Relaxed structures from a DFT study of the 180° domain wall on (10-10) in wurtzite Al0.500Mg0.250Ti0.250N

They can include metastable forms and reference structures, such as a clean host or a free molecule. Learned potentials proposed many of the starting structures, and made any amorphous part.

The alloy with the wall at one place (54 Al, 27 Mg, 108 N and 27 Ti atoms), relaxed in r2SCAN+rVV10:
216
Lattice="9.9643 0 0 0 9.7019 0 -0.0094 1.5828 25.2779" pbc="T T T"
N 2.78 2.308 0.842
Al 4.654 2.318 0.95
N 2.64 8.764 0.939
Al 4.63 8.837 0.93
N 7.603 8.928 0.886
N 7.644 2.389 1.026
Al 9.626 2.434 1.013
N 7.72 5.488 0.957
Ti 4.687 5.614 0.957
Al 9.616 5.571 1.03
N 2.768 5.71 0.956
Mg 9.753 8.768 0.966
N 0.277 0.877 1.744
Ti 2.138 0.748 1.815
N 5.192 0.738 1.752
N 5.093 7.229 1.845
Ti 7.111 0.686 1.855
N 5.22 3.913 1.851
N 0.129 3.981 1.908
Mg 2.152 3.953 1.855
Al 7.169 4.025 1.862
Al 2.109 7.227 1.919
Mg 7.218 7.197 1.903
N 0.257 7.056 2.007
N 2.542 0.645 3.656
Mg 9.748 0.639 3.703
Al 9.588 4.042 3.69
N 7.622 4.067 3.712
N 2.739 7.204 3.746
Al 4.649 7.256 3.706
Mg 4.654 0.675 3.77
N 7.583 0.658 3.779
N 2.843 4.044 3.803
Ti 4.744 3.959 3.778
Al 9.642 7.175 3.795
N 7.778 7.159 3.895
N 9.74 2.463 4.635
N 5.234 5.637 4.647
N 5.294 8.67 4.595
Mg 2.031 2.325 4.697
Ti 7.656 2.346 4.679
N 0.272 5.523 4.7
Ti 2.217 5.592 4.698
Al 7.176 5.632 4.699
N 0.245 8.671 4.723
Al 7.118 8.715 4.689
Al 2.11 8.825 4.707
N 5.256 2.449 4.754
N 2.666 8.925 6.45
N 2.853 5.473 6.531
N 7.66 5.505 6.545
Al 9.621 5.588 6.549
Mg 4.663 8.747 6.493
Al 9.677 8.723 6.518
Ti 4.689 2.325 6.58
N 7.615 2.379 6.628
Ti 4.764 5.586 6.58
N 7.687 8.759 6.55
N 2.739 2.318 6.676
Mg 9.736 2.343 6.654
N 5.36 0.763 7.412
N 0.075 7.142 7.368
N 0.189 0.566 7.521
Al 2.106 0.638 7.457
Ti 7.23 0.696 7.469
Al 2.202 3.944 7.512
N 5.243 3.971 7.548
Al 7.155 3.97 7.531
N 0.319 4.11 7.516
Al 7.245 7.14 7.495
Mg 2.134 7.262 7.487
N 5.305 7.063 7.592
N 2.619 0.657 9.314
Mg 4.682 0.698 9.34
Al 9.715 0.658 9.328
N 2.784 3.868 9.283
Ti 9.688 3.971 9.349
Mg 9.746 7.152 9.35
N 7.733 0.724 9.386
Al 4.672 3.943 9.414
N 7.705 3.949 9.352
Al 4.628 7.116 9.386
N 7.629 7.146 9.373
N 2.794 7.306 9.402
N 0.283 2.288 10.131
Ti 2.217 2.284 10.216
N 5.264 2.405 10.181
Al 2.13 8.779 10.246
Al 7.092 2.354 10.32
N 5.23 5.547 10.287
Al 7.127 5.537 10.29
Mg 2.235 5.587 10.323
N 5.351 8.673 10.345
Ti 7.269 8.746 10.288
N 0.158 5.419 10.368
N 0.229 8.898 10.373
N 2.614 2.197 12.095
N 7.613 2.288 12.135
Mg 4.747 2.381 12.117
Al 4.668 5.481 12.143
N 7.71 5.549 12.125
N 2.784 8.761 12.141
Mg 9.703 2.341 12.174
Al 9.67 5.513 12.176
N 2.858 5.634 12.217
Ti 4.718 8.735 12.156
N 7.747 8.806 12.211
Al 9.72 8.754 12.154
N 0.26 7.155 12.914
N 5.328 4.041 13.035
Al 2.15 7.08 13.021
Al 7.161 3.901 13.087
Mg 2.171 3.987 13.147
Ti 7.246 7.12 13.106
N 5.3 7.158 13.106
N 5.268 10.282 13.123
Ti 2.19 10.389 13.101
Al 7.184 10.454 13.069
N 0.126 4.049 13.167
N 0.295 10.236 13.189
Al 9.631 3.901 14.929
Mg 4.735 3.961 14.939
N 2.655 7.089 14.853
Al 4.587 7.096 14.924
N 7.707 7.097 14.948
Mg 9.9 7.088 14.913
N 7.715 10.453 14.909
N 2.789 10.575 14.94
N 7.697 3.931 14.963
Ti 4.71 10.447 14.988
Al 9.68 10.466 14.957
N 2.708 3.898 15.157
N 0.228 2.309 15.751
N 4.856 8.745 15.846
N 5.321 2.232 15.941
Al 7.214 2.363 15.882
N 0.343 5.384 15.945
Ti 2.299 5.483 15.945
Al 7.077 5.502 15.877
N 5.203 5.687 15.852
Ti 7.814 8.767 15.902
Al 2.115 2.359 15.964
Mg 2.499 8.794 15.954
N 9.758 8.867 16.033
N 7.437 5.465 17.691
Ti 5.192 8.773 17.73
N 7.146 8.822 17.709
Mg 0.203 2.29 17.805
N 2.312 2.272 17.835
Al 5.293 2.318 17.822
N 7.28 2.345 17.822
Mg 5.267 5.495 17.84
Ti 0.15 5.515 17.851
Al 0.346 8.799 17.869
N 2.24 5.524 17.952
N 2.227 8.781 17.967
N 4.746 10.385 18.565
Al 7.796 3.97 18.692
N 9.662 3.998 18.74
Mg 7.737 7.129 18.744
N 9.586 10.266 18.713
Al 2.81 10.42 18.748
Ti 7.761 10.389 18.739
Al 2.828 3.83 18.777
N 4.723 3.783 18.798
Al 2.733 7.171 18.794
N 4.663 7.24 18.791
N 9.807 7.221 18.79
N 7.201 4.01 20.538
N 2.36 3.887 20.619
Al 5.277 3.872 20.575
Ti 5.268 7.174 20.633
N 7.284 10.331 20.595
Mg 0.326 10.415 20.645
N 2.446 10.424 20.619
Mg 5.165 10.391 20.607
Mg 0.312 3.928 20.653
N 2.242 7.125 20.673
Ti 0.277 7.157 20.675
N 7.195 7.181 20.74
Ti 7.708 2.315 21.523
Al 2.78 5.46 21.491
N 4.697 5.486 21.502
Al 7.772 5.546 21.507
N 4.659 8.637 21.513
Al 2.809 8.806 21.51
Al 2.908 2.33 21.554
N 9.48 2.335 21.552
N 4.827 2.417 21.641
N 9.73 8.674 21.628
Al 7.806 8.787 21.606
N 9.654 5.638 21.687
N 7.117 5.475 23.302
N 7.291 8.894 23.348
Mg 0.279 2.32 23.442
N 2.332 2.337 23.363
Al 5.288 2.277 23.437
N 2.279 5.453 23.351
Ti 5.207 5.529 23.377
Al 0.315 8.801 23.442
N 2.275 8.838 23.358
Mg 5.29 8.851 23.436
N 7.22 2.305 23.48
Al 0.338 5.557 23.452
Al 2.833 3.862 24.253
N 4.831 3.93 24.326
Ti 7.711 3.953 24.35
N 4.593 7.075 24.332
Ti 2.492 7.19 24.325
Mg 7.803 7.21 24.26
N 9.732 10.294 24.264
Al 7.88 10.354 24.29
Al 2.779 10.465 24.28
N 9.6 4.105 24.386
N 0.2 7.16 24.429
N 4.661 10.519 24.366
